Relaxed structures from a DFT study of the aqueous cleavage of the Ge-S bond of GeH2(OH)-SGeH3 (a cluster model of GeS2) by H3PO4; 3 further explicit waters

They can include metastable forms and fragments. Learned potentials proposed many of the starting structures.

The reactants' complex (2 Ge, 15 H, 8 O, 1 P and 1 S atoms, singlet), relaxed in B3LYP-D4 in a continuum of water:
27
pbc="F F F"
O 0.283 0.926 2.249
Ge -1.483 1.389 1.977
S -1.556 3.314 0.858
Ge -1.278 2.609 -1.283
O 2.035 -2.27 1.114
P 1.468 -1.482 -0.118
O 1.614 0.062 0.163
O -0.065 -1.825 -0.115
O 2.19 -1.83 -1.368
O 0.994 -0.813 -3.631
O -1.326 -1.21 -2.273
O 0.935 -1.528 3.334
H 0.776 1.6 2.746
H -2.007 0.21 1.16
H -2.097 1.627 3.359
H -1.422 3.896 -2.109
H -2.397 1.604 -1.6
H 0.108 1.975 -1.443
H 1.607 -2.037 2.012
H 1.108 0.419 0.959
H -0.593 -1.547 -0.949
H 1.517 -1.148 -2.863
H 1.252 0.116 -3.724
H -1.846 -0.396 -2.185
H -0.562 -0.978 -2.864
H 0.608 -0.641 3.047
H 0.139 -2.039 3.548

The products' complex (2 Ge, 15 H, 8 O, 1 P and 1 S atoms, singlet), relaxed in B3LYP-D4 in a continuum of water:
27
pbc="F F F"
O -1.117 -1.272 1.85
Ge -1.119 0.508 2.118
S -2.169 -1.802 -1.181
Ge -0.231 -2.657 -2.028
O 2.185 2.118 0.028
P 1.456 0.873 0.391
O 0.515 0.318 -0.739
O 2.455 -0.292 0.691
O 0.571 1.079 1.671
O -1.165 2.049 -1.641
O 0.558 4.058 -1.035
O 1.408 -2.306 1.903
H -1.439 -1.498 0.946
H -2.093 1.187 1.16
H -1.18 0.754 3.617
H -0.614 -3.977 -2.714
H 0.761 -2.88 -0.881
H 0.269 -1.615 -3.033
H 1.222 3.426 -0.664
H -0.175 0.979 -1.104
H 2.068 -1.108 1.176
H -1.927 2.102 -1.042
H -0.638 2.873 -1.47
H -2.761 -3 -0.992
H 0.99 4.459 -1.804
H 1.708 -2.364 2.824
H 0.464 -2.011 1.953

A reactant or product on its own (1 Ge, 5 H, 5 O and 1 P atoms, singlet), relaxed in B3LYP-D4 in a continuum of water:
12
pbc="F F F"
O -1.217 -0.016 -2.638
P -0.838 -0.196 -1.226
O -1.071 -1.676 -0.678
O -1.722 0.658 -0.239
O 0.657 0.162 -0.938
Ge 1.523 0.485 0.664
O 0.116 0.929 1.716
H -0.651 -2.377 -1.208
H -1.257 0.843 0.624
H 2.159 -0.823 1.118
H 2.346 1.733 0.386
H -0.043 0.277 2.419
